Relaxed structures: Mg2Fe3Sn

In Mg2Fe3Sn, one Mg atom in 8 was replaced by Cd or Pb. All runs used one cell of 24 atoms, in which the atoms and the lattice relaxed.

Mg2Fe3Sn (R-3m), spin-polarized, relaxed in PBEsol (VASP):
{"group": "R-3m", "cell": {"a": 5.016, "c": 12.752}, "sites": [["Fe", "9d", 0, 0.5, 0.5], ["Mg", "6c", 0, 0, 0.3827], ["Sn", "3a", 0, 0, 0]]}

Cd substituting for Mg in Mg2Fe3Sn (R-3m), 1 in 8, spin-polarized, relaxed in PBEsol (VASP):
{"group": "R3m", "cell": {"a": 10.047, "c": 12.731}, "sites": [["Cd", "3a", 0, 0, 0.6195], ["Fe", "9b", 0.0833, 0.1665, 0.1658], ["Fe", "9b", 0.168, 0.084, 0.833], ["Fe", "18c", 0.0819, 0.4149, 0.1671], ["Mg", "3a", 0, 0, 0.3863], ["Mg", "9b", 0.0006, 0.5003, 0.6168], ["Mg", "9b", 0.0009, 0.5005, 0.3817], ["Sn", "3a", 0, 0, 0.9991], ["Sn", "9b", 0.0044, 0.5022, 0.0003]]}

Pb substituting for Mg in Mg2Fe3Sn (R-3m), 1 in 8, spin-polarized, relaxed in PBEsol (VASP):
{"group": "R3m", "cell": {"a": 10.106, "c": 12.695}, "sites": [["Fe", "9b", 0.0828, 0.1656, 0.1653], ["Fe", "9b", 0.1693, 0.0846, 0.8318], ["Fe", "18c", 0.081, 0.413, 0.1692], ["Mg", "3a", 0, 0, 0.3791], ["Mg", "9b", 0.0031, 0.5015, 0.6161], ["Mg", "9b", 0.1677, 0.3354, 0.7155], ["Pb", "3a", 0, 0, 0.6158], ["Sn", "3a", 0, 0, 0.9977], ["Sn", "9b", 0.0143, 0.5072, 0.002]]}
